Relaxed surfaces of F2HgMgSr2P2 (P-4m2)

Miller indices refer to the conventional cell with roughly a = 4.2 Å, c = 8.9 Å. A slab's termination, or an adsorbate's site, needn't be the most stable one. Unless it was free, the lattice is the bulk crystal's, which may come from another functional.

A (102) slab (8 F, 4 Hg, 4 Mg, 8 P and 8 Sr atoms), relaxed in r2SCAN+rVV10 with the first 16 atoms held:
32
Lattice="4.164 0 0 0 12.2856 0 0 0 26.1146" pbc="T T F"
Mg 0 3.32 10.761
F 0 9.463 10.761
P 0 0.71 11.187
Sr 0 7.062 11.379
Sr 2.082 10.453 11.674
P 2.082 4.519 11.866
Hg 2.082 1.909 12.292
F 2.082 8.052 12.292
Mg 0 0.498 13.823
F 0 6.64 13.823
P 0 10.173 14.248
Sr 0 4.239 14.441
Sr 2.082 7.63 14.735
P 2.082 1.696 14.928
F 2.082 5.229 15.353
Hg 2.082 11.372 15.353
Mg 0 6.107 7.732
F 0 12.135 7.717
P 0 3.538 8.117
P 2.082 7.371 8.446
Sr 0 9.801 8.423
Sr 2.082 0.988 8.576
Hg 2.082 4.688 9.205
F 2.082 10.845 9.191
F 0 3.869 16.946
Mg 0 10.071 16.985
Sr 0 1.433 17.527
P 0 7.299 17.487
Sr 2.082 4.893 17.701
P 2.082 11.192 18.001
Hg 2.082 8.564 18.187
F 2.082 2.554 18.375

A (112) slab (10 F, 5 Hg, 5 Mg, 10 P and 10 Sr atoms), relaxed in r2SCAN+rVV10:
40
Lattice="5.8887 0 0 0 10.7823 0 0 0 26.2617" pbc="T T F"
P 4.466 5.951 7.808
Sr 1.494 0.278 7.994
Mg 5.785 3.902 8.205
F 0.147 9.174 8.211
F 2.843 9.182 8.207
Hg 2.982 4.065 8.274
P 4.414 1.685 8.418
Sr 1.513 7.205 8.649
Sr 4.44 9.396 9.971
P 1.425 4.268 10.3
Mg 2.945 2.185 10.647
Hg 5.8 2.136 10.651
F 0.039 7.544 10.652
F 2.929 7.559 10.669
P 1.472 0.032 11.019
Sr 4.422 5.665 11.168
Sr 1.474 7.903 12.61
P 4.41 2.74 12.806
Hg 2.958 0.567 13.131
Mg 5.868 0.567 13.131
F 0.025 5.958 13.131
F 2.921 5.958 13.131
P 4.41 9.177 13.455
Sr 1.474 4.013 13.652
Sr 4.422 6.251 15.093
P 1.472 1.102 15.243
F 0.039 4.373 15.61
F 2.929 4.357 15.592
Mg 2.945 9.731 15.615
Hg 5.8 9.78 15.61
P 1.425 7.649 15.962
Sr 4.44 2.52 16.29
Sr 1.513 4.711 17.613
P 4.414 10.231 17.844
Hg 2.982 7.852 17.988
F 0.147 2.743 18.051
F 2.843 2.735 18.055
Mg 5.785 8.014 18.057
Sr 1.494 0.857 18.267
P 4.466 5.965 18.454

A (101) slab (6 F, 3 Hg, 3 Mg, 6 P and 6 Sr atoms), relaxed in r2SCAN+rVV10 with the first 8 atoms held:
24
Lattice="4.164 0 0 0 9.9459 0 0 0 25.981" pbc="T T F"
Sr 0 4.365 11.481
Mg 0 0.615 12.045
F 2.082 5.588 12.045
P 2.082 2.095 12.728
P 0 8.208 13.253
F 0 4.716 13.936
Hg 2.082 9.689 13.936
Sr 2.082 5.939 14.5
Sr 0 5.946 7.978
F 2.082 7.064 8.231
Mg 0 2.271 8.303
P 2.082 3.683 8.584
P 0 9.935 9.442
Hg 2.082 1.406 10.16
F 0 6.449 10.239
Sr 2.082 7.77 10.693
Sr 0 2.554 15.287
F 2.082 3.847 15.758
Mg 0 8.953 15.871
P 2.082 0.394 16.524
P 0 6.534 17.214
Hg 2.082 7.951 17.524
F 0 3.242 17.789
Sr 2.082 4.351 18.024

A (103) slab (10 F, 5 Hg, 5 Mg, 10 P and 10 Sr atoms), relaxed in r2SCAN+rVV10 with the first 16 atoms held:
40
Lattice="4.164 0 0 0 15.4152 0 0 0 26.6368" pbc="T T F"
Hg 2.082 0.959 11.489
F 0 8.667 11.489
P 2.082 3.601 11.59
Sr 0 6.191 11.617
Sr 2.082 9.455 12.58
P 0 12.045 12.607
F 2.082 6.979 12.708
Mg 0 14.687 12.708
F 0 5.292 13.928
Hg 2.082 13 13.928
P 2.082 0.227 14.03
Sr 0 2.816 14.057
Sr 2.082 6.081 15.019
P 0 8.67 15.047
F 2.082 3.605 15.148
Mg 0 11.313 15.148
P 0 3.359 7.725
Mg 0 5.954 7.79
F 2.082 14.121 7.767
Sr 2.082 0.951 7.995
P 2.082 7.03 8.754
F 0 11.768 8.918
Hg 2.082 4.342 9.037
Sr 0 9.416 9.245
Sr 2.082 12.808 9.721
P 0 0.046 10.147
F 2.082 10.267 10.178
Mg 0 2.7 10.298
Hg 2.082 9.553 16.365
F 0 2.005 16.48
P 2.082 12.217 16.49
Sr 0 14.868 16.912
Sr 2.082 2.839 17.4
F 2.082 0.488 17.688
P 0 5.267 17.677
Mg 0 7.993 17.722
Hg 2.082 6.309 18.665
Sr 0 11.379 18.665
P 2.082 8.948 18.949
F 0 13.622 18.912

A (100) slab (12 F, 6 Hg, 6 Mg, 12 P and 12 Sr atoms), relaxed in r2SCAN+rVV10:
48
Lattice="4.164 0 0 0 18.0645 0 0 0 27.8919" pbc="T T F"
P 2.082 5.974 7.586
Mg 0 4.71 7.748
F 0 0.068 7.939
Sr 2.082 1.394 8.166
Sr 0 7.802 9.582
P 0 11.916 9.656
Hg 2.082 13.193 9.693
P 0 2.927 9.782
Hg 2.082 4.75 9.834
F 2.082 8.893 9.797
F 2.082 17.983 9.965
Sr 0 16.719 10.058
Sr 2.082 10.332 11.727
Mg 0 13.521 11.723
P 2.082 15.18 11.748
F 0 9.003 11.776
Mg 0 4.535 11.93
F 0 0.068 11.979
Sr 2.082 1.434 12.038
P 2.082 6.135 11.988
Hg 2.082 13.552 13.824
Sr 0 7.696 13.863
F 2.082 9.046 13.864
P 0 11.927 13.892
F 2.082 0.014 14.028
P 0 2.895 14
Sr 0 16.728 14.029
Hg 2.082 4.52 14.068
F 0 9.1 15.913
Sr 2.082 10.466 15.854
P 2.082 15.168 15.903
Mg 0 13.567 15.961
P 2.082 6.147 16.144
F 0 18.035 16.116
Sr 2.082 1.3 16.165
Mg 0 4.489 16.168
Sr 0 7.687 17.834
F 2.082 8.951 17.926
P 0 11.959 18.109
Hg 2.082 13.782 18.058
F 2.082 17.925 18.095
P 0 2.884 18.236
Hg 2.082 4.161 18.199
Sr 0 16.834 18.309
Sr 2.082 10.426 19.726
F 0 9.1 19.953
Mg 0 13.742 20.144
P 2.082 15.007 20.306
